Relaxed structures: Fm-3m NaBr(100) on I4/mmm Ba2ZrO4(001)

1 cell of NaBr(100) on 1 of Ba2ZrO4(001), with [01-1] along [010]; the film is strained by +0.4% and +0.4% in the plane and +0.1% along its normal. The learned potential PET-MAD placed the film on the substrate, for up to three pairs of terminations. DFT then relaxed up to 6 Å on each side of the interface, with the rest of the substrate held and the rest of the film rigid, and the same atoms of each slab alone.

The interface (6 Ba, 7 Br, 7 Na, 12 O and 3 Zr atoms), relaxed in r2SCAN+rVV10:
35
Lattice="4.1816 0 0 0 4.1816 0 0 0 51.2" pbc="T T F"
O 4.17 0.004 6.516
Ba 2.094 2.093 6.635
Zr 4.179 0.002 8.581
O 4.175 2.093 8.586
O 2.086 4.179 8.584
Ba 2.088 2.091 10.589
O 4.176 0.008 10.731
O 2.091 2.091 13.194
Ba 0 0 13.33
O 2.091 0 15.313
O 0 2.091 15.313
Zr 2.091 2.091 15.313
Ba 0 0 17.295
O 2.091 2.091 17.431
O 0.001 4.179 19.913
Ba 2.092 2.09 20.035
O 0.002 2.089 22.029
Zr 0.001 4.18 22.043
O 2.092 4.18 22.029
Ba 2.093 2.09 23.948
O 0.001 4.178 24.142
Na 0.002 4.177 26.624
Br 2.092 2.085 27.1
Br 0.001 4.173 29.886
Na 2.092 2.082 29.986
Br 2.092 2.081 32.874
Na 0.001 4.172 32.874
Na 2.092 2.081 35.822
Br 0.001 4.172 35.822
Br 2.092 2.081 38.769
Na 0.001 4.172 38.769
Na 2.1 2.083 41.736
Br 0 4.169 41.7
Na 0.004 4.169 44.596
Br 2.093 2.075 44.723

The strained slab of Fm-3m NaBr(100) alone (7 Br and 7 Na atoms), relaxed in r2SCAN+rVV10:
14
Lattice="4.1816 0 0 0 4.1816 0 0 0 32" pbc="T T F"
Br 2.093 2.073 7.103
Na 0.004 4.165 7.23
Na 2.089 2.075 10.082
Br 4.179 4.166 10.123
Br 2.089 2.078 13.048
Na 4.18 4.169 13.048
Na 2.089 2.078 15.996
Br 4.18 4.169 15.996
Br 2.089 2.078 18.943
Na 4.18 4.169 18.943
Na 2.098 2.08 21.91
Br 4.18 4.166 21.874
Na 0.001 4.166 24.77
Br 2.091 2.072 24.897
